Relaxed structures from a DFT study of Zn substituting for Si at the (112)[1-10] symmetric tilt grain boundary in C11b MoSi2

They can include metastable forms and reference structures, such as a clean host or a free molecule. Learned potentials proposed many of the starting structures, and made any amorphous part.

A bicrystal and its third vector (Mo56Si111Zn), relaxed in r2SCAN:
168
Lattice="9.056 0 0 4.528 9.0347 -0.0062 0 -0.0193 28.1984" pbc="T T T"
Mo 1.132 0.517 -0.001
Mo 5.66 0.517 -0.001
Mo 5.66 5.035 -0.001
Mo 10.188 5.035 -0.001
Si 3.396 4.015 1.131
Si 7.924 4.015 1.131
Si 7.924 8.533 1.132
Si 12.452 8.533 1.132
Si 5.66 2.734 1.344
Si 10.188 2.734 1.344
Si 5.66 7.252 1.344
Si 10.188 7.252 1.344
Mo 3.395 1.693 2.199
Mo 7.924 1.693 2.199
Mo 3.395 6.211 2.198
Mo 7.924 6.211 2.198
Si 1.131 0.557 2.749
Si 5.659 0.557 2.748
Si 5.66 5.075 2.749
Si 10.188 5.075 2.748
Si 3.395 3.955 3.556
Si 7.923 3.955 3.556
Si 7.923 8.473 3.557
Si 12.451 8.473 3.557
Mo 5.659 2.818 4.086
Mo 10.187 2.818 4.087
Mo 5.659 7.336 4.086
Mo 10.187 7.336 4.086
Si 3.395 1.697 4.745
Si 7.923 1.697 4.745
Si 3.395 6.215 4.745
Si 7.923 6.215 4.745
Si 1.131 0.549 5.415
Si 5.659 0.548 5.414
Si 5.659 5.067 5.412
Si 10.187 5.067 5.411
Mo 3.395 3.949 6.083
Mo 7.922 3.949 6.083
Mo 7.921 8.466 6.083
Mo 12.452 8.466 6.083
Si 5.659 2.824 6.705
Si 10.187 2.825 6.704
Si 5.659 7.343 6.706
Si 10.187 7.344 6.707
Si 3.396 1.679 7.399
Si 7.922 1.679 7.399
Si 3.394 6.2 7.399
Si 7.924 6.2 7.399
Mo 1.131 0.556 8.012
Mo 5.659 0.555 8.003
Mo 5.659 5.073 8.004
Mo 10.187 5.075 7.996
Si 3.395 3.958 8.693
Si 7.922 3.958 8.693
Si 7.923 8.475 8.704
Si 12.45 8.475 8.704
Si 10.186 2.811 9.348
Si 5.658 2.807 9.358
Si 5.659 7.323 9.354
Si 10.186 7.323 9.361
Mo 3.401 1.686 9.998
Mo 7.916 1.686 9.998
Mo 3.39 6.201 9.994
Mo 7.927 6.201 9.994
Si 5.658 0.54 10.545
Si 5.659 5.075 10.549
Si 10.187 5.066 10.54
Si 1.131 0.56 10.567
Si 3.394 3.947 11.355
Si 7.922 3.947 11.355
Si 7.896 8.469 11.4
Si 12.476 8.469 11.4
Mo 5.658 2.799 11.895
Mo 10.186 2.871 11.859
Mo 5.658 7.251 11.867
Mo 10.186 7.323 11.9
Si 3.366 1.756 12.75
Si 7.95 1.756 12.75
Si 3.401 6.283 12.758
Si 7.915 6.283 12.758
Zn 1.13 0.519 12.953
Si 5.658 0.481 12.964
Si 5.658 4.986 12.963
Si 10.186 5.02 12.963
Mo 3.394 3.963 14.113
Mo 7.922 3.963 14.113
Mo 7.98 8.473 14.144
Mo 12.392 8.473 14.145
Si 1.13 0.419 15.189
Si 5.658 0.447 15.233
Si 5.658 4.968 15.229
Si 10.186 4.967 15.226
Si 3.383 1.732 15.425
Si 7.934 1.732 15.425
Si 3.389 6.258 15.442
Si 7.928 6.258 15.442
Mo 5.659 2.78 16.309
Mo 10.187 2.773 16.296
Mo 5.659 7.286 16.313
Mo 10.187 7.288 16.312
Si 3.397 3.909 16.844
Si 7.92 3.909 16.844
Si 7.924 8.435 16.84
Si 12.449 8.435 16.84
Si 1.131 0.518 17.634
Si 10.187 5.033 17.65
Si 5.659 0.517 17.652
Si 5.659 5.035 17.653
Mo 3.394 1.652 18.203
Mo 7.923 1.652 18.202
Mo 3.393 6.167 18.204
Mo 7.924 6.167 18.203
Si 5.659 2.773 18.843
Si 10.187 2.77 18.837
Si 5.659 7.291 18.842
Si 10.187 7.29 18.845
Si 3.394 3.921 19.507
Si 7.924 3.921 19.507
Si 7.922 8.439 19.507
Si 12.452 8.439 19.507
Mo 1.131 0.521 20.189
Mo 5.659 0.521 20.193
Mo 5.659 5.039 20.194
Mo 10.187 5.038 20.192
Si 3.395 1.645 20.8
Si 7.923 1.645 20.8
Si 3.395 6.162 20.802
Si 7.923 6.162 20.802
Si 5.659 2.79 21.495
Si 10.187 2.79 21.493
Si 5.659 7.308 21.494
Si 10.187 7.308 21.494
Mo 3.395 3.912 22.115
Mo 7.923 3.912 22.115
Mo 7.923 8.43 22.115
Mo 12.451 8.43 22.115
Si 1.131 0.512 22.785
Si 5.659 0.512 22.786
Si 5.659 5.03 22.787
Si 10.187 5.03 22.786
Si 3.395 1.661 23.455
Si 7.923 1.661 23.455
Si 3.395 6.179 23.455
Si 7.923 6.179 23.455
Mo 5.659 2.781 24.111
Mo 10.187 2.781 24.11
Mo 5.659 7.299 24.111
Mo 10.187 7.299 24.111
Si 3.395 3.918 24.644
Si 7.923 3.918 24.644
Si 7.923 8.435 24.643
Si 12.452 8.435 24.643
Si 1.132 0.52 25.451
Si 5.66 0.52 25.451
Si 5.66 5.038 25.452
Si 10.188 5.038 25.451
Mo 3.396 1.656 26
Mo 7.924 1.656 26
Mo 3.396 6.173 26
Mo 7.924 6.173 26
Si 5.66 2.696 26.856
Si 10.188 2.696 26.856
Si 5.66 7.214 26.856
Si 10.188 7.214 26.856
Si 3.396 3.978 27.069
Si 7.924 3.978 27.069
Si 7.924 8.495 27.069
Si 12.452 8.495 27.069
